Relaxed surfaces of GaZn2CuS4 (I-4)

Miller indices refer to the conventional cell with roughly a = 5.4 Å, c = 10.8 Å. A slab's termination, or an adsorbate's site, needn't be the most stable one. Unless it was free, the lattice is the bulk crystal's, which may come from another functional.

A (100) slab with H added as an adsorbate (3 Cu, 3 Ga, 1 H, 12 S and 6 Zn atoms, net moment 1 μB), relaxed in RPBE with the first 14 atoms held:
25
Lattice="5.4584 0 0 0 10.9444 0 0 0 22.4078" pbc="T T F"
S 1.255 1.137 5.534
S 4.147 4.261 5.662
Zn 0.01 2.632 6.636
Zn 2.49 0.639 7.25
Ga 3.051 4.898 7.396
Cu 5.45 8.205 7.989
S 1.319 4.028 8.531
S 4.169 1.468 8.59
S 3.973 6.751 8.567
S 1.422 9.7 8.588
Ga 0 0.076 9.954
Cu 2.729 2.765 9.954
Zn 0 5.443 9.954
Zn 2.729 8.266 9.954
S 1.282 1.474 11.303
S 4.117 4.1 11.276
S 1.334 6.862 11.334
S 4.103 9.66 11.382
Cu 4.876 7.682 12.248
Zn 3.086 0.6 12.46
Ga 2.819 5.503 12.62
Zn 0.067 2.961 12.935
H 3.862 6.714 13.207
S 1.748 4.133 14.084
S 3.93 1.771 14.164

A (100) slab with H added as an adsorbate (3 Cu, 3 Ga, 1 H, 12 S and 6 Zn atoms, net moment 1 μB), relaxed in RPBE with the first 14 atoms held:
25
Lattice="5.4584 0 0 0 10.9444 0 0 0 22.4078" pbc="T T F"
S 1.255 1.137 5.534
S 4.147 4.261 5.662
Zn 0.01 2.632 6.636
Zn 2.49 0.639 7.25
Ga 3.051 4.898 7.396
Cu 5.45 8.205 7.989
S 1.319 4.028 8.531
S 4.169 1.468 8.59
S 3.973 6.751 8.567
S 1.422 9.7 8.588
Ga 0 0.076 9.954
Cu 2.729 2.765 9.954
Zn 0 5.443 9.954
Zn 2.729 8.266 9.954
S 1.272 1.481 11.316
S 4.088 4.1 11.334
S 1.467 6.774 11.326
S 4.041 9.726 11.352
Cu 5.424 8.179 11.926
Zn 3.011 0.596 12.478
Zn 0.063 3.024 12.895
Ga 2.832 5.43 12.963
S 4.123 1.479 14.229
S 1.508 4.12 14.273
H 3.154 2.453 14.439

A (100) slab with H added as an adsorbate (3 Cu, 3 Ga, 1 H, 12 S and 6 Zn atoms, net moment 1 μB), relaxed in RPBE with the first 14 atoms held:
25
Lattice="5.4584 0 0 0 10.9444 0 0 0 22.4078" pbc="T T F"
S 1.255 1.137 5.534
S 4.147 4.261 5.662
Zn 0.01 2.632 6.636
Zn 2.49 0.639 7.25
Ga 3.051 4.898 7.396
Cu 5.45 8.205 7.989
S 1.319 4.028 8.531
S 4.169 1.468 8.59
S 3.973 6.751 8.567
S 1.422 9.7 8.588
Ga 0 0.076 9.954
Cu 2.729 2.765 9.954
Zn 0 5.443 9.954
Zn 2.729 8.266 9.954
S 1.315 1.404 11.278
S 4.151 4.041 11.32
S 4.222 9.583 11.314
S 1.366 6.82 11.421
Ga 2.345 4.939 12.345
Cu 0.682 8.921 12.366
Zn 2.609 10.894 12.741
Zn 5.332 2.525 12.91
H 1.734 9.572 13.402
S 3.705 1.447 14.135
S 1.536 3.811 14.052

A (100) slab (3 Cu, 3 Ga, 12 S and 6 Zn atoms), relaxed in RPBE with the first 14 atoms held:
24
Lattice="5.4584 0 0 0 10.9444 0 0 0 22.4078" pbc="T T F"
S 1.255 1.137 5.534
S 4.147 4.261 5.662
Zn 0.01 2.632 6.636
Zn 2.49 0.639 7.25
Ga 3.051 4.898 7.396
Cu 5.45 8.205 7.989
S 1.319 4.028 8.531
S 4.169 1.468 8.59
S 3.973 6.751 8.567
S 1.422 9.7 8.588
Ga 0 0.076 9.954
Cu 2.729 2.765 9.954
Zn 0 5.443 9.954
Zn 2.729 8.266 9.954
S 1.286 1.471 11.317
S 1.484 6.752 11.34
S 4.035 9.702 11.321
S 4.138 4.03 11.377
Cu 0.007 8.206 11.919
Ga 2.402 4.899 12.508
Zn 2.964 0.649 12.66
Zn 5.439 2.642 13.272
S 1.313 4.26 14.246
S 4.204 1.139 14.372
